Relaxed surfaces of GdWO4Cl (C2/m)

Miller indices refer to the conventional cell with roughly a = 10.3 Å, b = 7.3 Å, c = 6.9 Å, beta = 107.2°. A slab's termination, or an adsorbate's site, needn't be the most stable one. Unless it was free, the lattice is the bulk crystal's, which may come from another functional.

A (001) slab (4 Cl, 4 Gd, 16 O and 4 W atoms), relaxed in r2SCAN:
28
Lattice="6.3488 0 0 -2.0983 5.992 0 0 0 28.9977" pbc="T T F"
O 4.636 1.199 7.835
W 4.484 1.309 9.523
Cl -0.783 5.035 9.586
O 3.049 2.325 9.897
O -0.278 1.866 10.252
O 2.378 5.621 10.252
Gd 1.267 3.591 10.649
Gd 6.333 0.002 11.884
O 1.552 1.734 12.301
O 3.122 3.943 12.296
O 4.473 1.324 12.509
Cl 0.006 4.499 12.841
W 3.1 2.299 13.027
O 6.263 0.054 14.237
O 3.028 2.358 14.779
W 6.194 0.114 15.989
Cl 0.858 3.929 16.177
O 4.825 1.095 16.508
O 1.392 0.684 16.711
O 4.079 4.461 16.722
Gd 2.963 2.412 17.134
Gd -0.421 4.812 18.367
O 3.224 0.544 18.759
O 4.815 2.783 18.77
O 6.245 0.087 19.116
Cl 1.626 3.362 19.432
W 4.809 1.1 19.493
O 4.653 1.2 21.181

A (001) slab with CO added as an adsorbate (1 C, 4 Cl, 4 Gd, 17 O and 4 W atoms), relaxed in r2SCAN with the first 7 atoms held:
30
Lattice="6.3488 0 0 -2.0983 5.992 0 0 0 28.9977" pbc="T T F"
O 4.611 1.23 6.552
W 4.463 1.336 8.241
Cl -0.819 5.076 8.334
O 3.026 2.353 8.622
O -0.313 1.932 8.96
O 2.318 5.647 8.959
Gd 1.258 3.608 9.346
Gd 6.315 0.022 10.615
O 1.531 1.749 11.006
O 3.103 3.966 11.005
O 4.454 1.342 11.221
Cl -0.01 4.509 11.561
W 3.078 2.318 11.729
O 6.245 0.071 12.977
O 3 2.374 13.479
W 6.171 0.125 14.728
Cl 0.816 3.924 14.916
O 4.794 1.106 15.236
O 1.37 0.693 15.446
O 4.046 4.469 15.448
Gd 2.929 2.424 15.831
Gd -0.452 4.821 17.136
O 3.188 0.557 17.49
O 4.772 2.8 17.498
O 6.188 0.113 17.793
W 4.767 1.119 18.208
Cl 1.625 3.341 18.159
O 4.644 1.196 19.909
C -0.501 4.958 19.89
O -0.519 5.01 21.01

A (001) slab with CO added as an adsorbate (1 C, 4 Cl, 4 Gd, 17 O and 4 W atoms), relaxed in r2SCAN with the first 7 atoms held:
30
Lattice="6.3488 0 0 -2.0983 5.992 0 0 0 28.9977" pbc="T T F"
O 4.611 1.23 6.552
W 4.463 1.336 8.241
Cl -0.819 5.076 8.334
O 3.026 2.353 8.622
O -0.313 1.932 8.96
O 2.318 5.647 8.959
Gd 1.258 3.608 9.346
Gd 6.321 0.018 10.643
O 1.568 1.696 11.031
O 3.168 3.949 11.029
O 4.474 1.33 11.225
Cl 0.032 4.484 11.57
W 3.1 2.304 11.746
O 6.261 0.06 13.001
O 3.03 2.356 13.497
W 6.194 0.11 14.755
Cl 0.816 3.92 14.953
O 4.818 1.087 15.277
O 1.377 0.719 15.466
O 4.025 4.457 15.47
Gd 2.969 2.399 15.838
Gd -0.417 4.801 17.195
O 3.248 0.486 17.551
O 4.869 2.769 17.556
O 6.237 0.083 17.835
Cl 1.702 3.303 18.165
W 4.814 1.089 18.258
C -0.495 4.908 19.945
O 4.695 1.166 19.959
O -0.553 4.986 21.061

A (001) slab with H2O added as an adsorbate (4 Cl, 4 Gd, 2 H, 17 O and 4 W atoms), relaxed in r2SCAN with the first 7 atoms held:
31
Lattice="6.3488 0 0 -2.0983 5.992 0 0 0 28.9977" pbc="T T F"
O 4.611 1.23 6.552
W 4.463 1.336 8.241
Cl -0.819 5.076 8.334
O 3.026 2.353 8.622
O -0.313 1.932 8.96
O 2.318 5.647 8.959
Gd 1.258 3.608 9.346
Gd 6.317 0.023 10.619
O 1.534 1.749 10.994
O 3.105 3.967 11.003
O 4.455 1.341 11.236
Cl -0.008 4.502 11.561
W 3.074 2.321 11.727
O 6.283 0.085 12.981
O 2.969 2.387 13.475
W 6.156 0.133 14.732
Cl 0.785 3.96 14.953
O 4.722 1.045 15.205
O 1.316 0.727 15.524
O 4.025 4.487 15.454
Gd 2.903 2.44 15.811
Gd -0.462 4.86 17.213
O 4.807 2.78 17.332
O 3.156 0.621 17.602
O 6.142 0.128 17.886
W 4.76 1.206 18.221
Cl 1.664 3.389 18.162
O -0.867 4.514 19.618
O 4.748 1.57 19.905
H -1.668 4.975 19.896
H -0.942 3.611 19.968

A (001) slab with H2O added as an adsorbate (4 Cl, 4 Gd, 2 H, 17 O and 4 W atoms), relaxed in r2SCAN with the first 7 atoms held:
31
Lattice="6.3488 0 0 -2.0983 5.992 0 0 0 28.9977" pbc="T T F"
O 4.611 1.23 6.552
W 4.463 1.336 8.241
Cl -0.819 5.076 8.334
O 3.026 2.353 8.622
O -0.313 1.932 8.96
O 2.318 5.647 8.959
Gd 1.258 3.608 9.346
Gd 6.324 0.017 10.648
O 1.572 1.693 11.018
O 3.171 3.947 11.029
O 4.477 1.326 11.238
Cl 0.035 4.477 11.572
W 3.097 2.302 11.744
O 6.296 0.07 13.007
O 3 2.359 13.494
W 6.183 0.105 14.761
Cl 0.794 3.95 14.998
O 4.758 1.021 15.253
O 1.332 0.737 15.54
O 4.006 4.456 15.465
Gd 2.948 2.403 15.821
Gd -0.424 4.822 17.278
O 4.892 2.735 17.385
O 3.228 0.513 17.676
O 6.2 0.086 17.916
Cl 1.735 3.319 18.178
W 4.816 1.16 18.265
O -0.818 4.45 19.677
O 4.815 1.519 19.951
H -0.891 3.54 20.009
H -1.613 4.907 19.975

A (001) slab (4 Cl, 4 Gd, 16 O and 4 W atoms), relaxed in r2SCAN with the first 7 atoms held:
28
Lattice="6.3488 0 0 -2.0983 5.992 0 0 0 28.9977" pbc="T T F"
O 4.611 1.23 6.552
W 4.463 1.336 8.241
Cl -0.819 5.076 8.334
O 3.026 2.353 8.622
O -0.313 1.932 8.96
O 2.318 5.647 8.959
Gd 1.258 3.608 9.346
Gd 6.321 0.018 10.64
O 1.568 1.697 11.033
O 3.167 3.95 11.036
O 4.472 1.33 11.228
Cl 0.03 4.485 11.567
W 3.098 2.304 11.753
O 6.267 0.063 12.993
O 3.029 2.35 13.505
W 6.198 0.109 14.745
Cl 0.82 3.922 14.929
O 4.822 1.08 15.27
O 1.38 0.715 15.465
O 4.032 4.454 15.46
Gd 2.975 2.395 15.858
Gd -0.409 4.796 17.15
O 3.261 0.478 17.542
O 4.877 2.758 17.535
O 6.269 0.056 17.87
Cl 1.662 3.321 18.162
W 4.835 1.077 18.255
O 4.692 1.186 19.944
